Relaxed crystal structures

Ni2SeS (P4/nmm), relaxed in r2SCAN+rVV10:
{"group": "P4/nmm", "origin": 2, "cell": {"a": 3.739, "c": 9.722}, "sites": [["Ni", "4f", 0.75, 0.25, 0.2362], ["Se", "2c", 0.25, 0.25, 0.379], ["S", "2c", 0.25, 0.25, 0.8794]]}

Ni2SeS (P-6m2), relaxed in r2SCAN+rVV10:
{"group": "P-6m2", "cell": {"a": 3.552, "c": 5.456}, "sites": [["Ni", "2g", 0, 0, 0.2395], ["S", "1c", "1/3", "2/3", 0], ["Se", "1f", "2/3", "1/3", 0.5]]}

Ni2SeS (R3m), relaxed in r2SCAN+rVV10:
{"group": "R3m", "cell": {"a": 9.711, "c": 6.442}, "sites": [["Ni", "9b", 0.085, 0.915, 0.225], ["Ni", "9b", 0.0878, 0.9122, 0.7516], ["S", "9b", 0.8873, 0.1127, -0.0012], ["Se", "9b", 0.8877, 0.1123, 0.4984]]}

Ni2SeS (Pmmn), relaxed in r2SCAN+rVV10:
{"group": "Pmmn", "origin": 2, "cell": {"a": 3.554, "b": 5.431, "c": 6.164}, "sites": [["Ni", "4e", 0.25, 0.9942, 0.2363], ["S", "2a", 0.25, 0.25, 0.9212], ["Se", "2b", 0.25, 0.75, 0.5871]]}

Ni2SeS (R-3m), relaxed in r2SCAN+rVV10:
{"group": "R-3m", "cell": {"a": 3.48, "c": 17.021}, "sites": [["Ni", "6c", 0, 0, 0.2552], ["S", "3a", 0, 0, 0], ["Se", "3b", 0, 0, 0.5]]}

Ni2SeS (P-4), relaxed in r2SCAN+rVV10:
{"group": "P-4", "cell": {"a": 6.226, "c": 6.398}, "sites": [["Ni", "1a", 0, 0, 0], ["Ni", "1b", 0, 0, 0.5], ["Ni", "2g", 0, 0.5, 0.7639], ["Ni", "4h", 0.4679, 0.2611, 0.763], ["S", "4h", 0.1907, 0.3074, 0.9799], ["Se", "4h", 0.1929, 0.3133, 0.5226]]}

Ni2SeS (P-6m2), relaxed in r2SCAN+rVV10:
{"group": "P-6m2", "cell": {"a": 7.112, "c": 5.436}, "sites": [["Ni", "2g", 0, 0, 0.2365], ["Ni", "6n", 0.4931, 0.5069, 0.2476], ["S", "3j", 0.1688, 0.8312, 0], ["Se", "1e", "2/3", "1/3", 0], ["Se", "3k", 0.8353, 0.1647, 0.5], ["S", "1d", "1/3", "2/3", 0.5]]}

Ni2SeS (Pmma), relaxed in r2SCAN+rVV10:
{"group": "Pmma", "cell": {"a": 5.417, "b": 3.561, "c": 61.714}, "sites": [["Ni", "2a", 0, 0, 0], ["Ni", "4j", 0, 0.5, 0.0477], ["Ni", "4i", 0, 0, 0.0954], ["Ni", "4j", 0.0001, 0.5, 0.1431], ["Ni", "4i", -0.0004, 0, 0.1908], ["Ni", "4j", 0.0047, 0.5, 0.2382], ["Ni", "4i", -0.0005, 0, 0.2907], ["Ni", "4j", 0.0001, 0.5, 0.3431], ["Ni", "4i", 0, 0, 0.3954], ["Ni", "4j", 0, 0.5, 0.4477], ["Ni", "2c", 0, 0, 0.5], ["S", "2e", 0.25, 0, 0.0319], ["S", "2f", 0.25, 0.5, 0.0796], ["S", "2e", 0.25, 0, 0.1273], ["S", "2f", 0.25, 0.5, 0.1751], ["S", "2e", 0.25, 0, 0.2227], ["Se", "2f", 0.25, 0.5, 0.2732], ["Se", "2e", 0.25, 0, 0.3254], ["Se", "2f", 0.25, 0.5, 0.3777], ["Se", "2e", 0.25, 0, 0.4301], ["Se", "2f", 0.25, 0.5, 0.4824], ["Se", "2e", 0.25, 0, 0.5347], ["Se", "2f", 0.25, 0.5, 0.587], ["Se", "2e", 0.25, 0, 0.6393], ["Se", "2f", 0.25, 0.5, 0.6916], ["Se", "2e", 0.25, 0, 0.744], ["S", "2f", 0.25, 0.5, 0.7933], ["S", "2e", 0.25, 0, 0.8412], ["S", "2f", 0.25, 0.5, 0.8889], ["S", "2e", 0.25, 0, 0.9366], ["S", "2f", 0.25, 0.5, 0.9842]]}

Ni2SeS (Pbcm), relaxed in r2SCAN+rVV10:
{"group": "Pbcm", "cell": {"a": 7.114, "b": 6.169, "c": 5.423}, "sites": [["Ni", "4c", 0.887, 0.25, 0], ["Ni", "4c", 0.3623, 0.25, 0], ["S", "4d", 0.8778, 0.5819, 0.25], ["Se", "4d", 0.3728, 0.5857, 0.25]]}

Ni2SeS (P21/m), relaxed in r2SCAN+rVV10:
{"group": "P2_1/m", "cell": {"a": 6.988, "b": 6.934, "c": 10.187, "beta": 90.66}, "sites": [["Ni", "2a", 0, 0, 0], ["Ni", "2e", 0.0127, 0.25, 0.3707], ["Ni", "2e", 0.2677, 0.25, 0.7369], ["Ni", "2e", 0.4952, 0.25, 0.1302], ["Ni", "2e", 0.4935, 0.25, 0.368], ["Ni", "2e", 0.7361, 0.25, 0.783], ["Ni", "4f", 0.2585, 0.512, 0.3954], ["Se", "2e", 0.2367, 0.25, 0.9858], ["Se", "2e", 0.7679, 0.25, 0.0082], ["Se", "4f", 0.0005, 0.0208, 0.7595], ["S", "2e", 0.2559, 0.25, 0.5097], ["S", "2e", 0.755, 0.25, 0.4759], ["S", "4f", 0.4905, 0.5175, 0.2455]]}
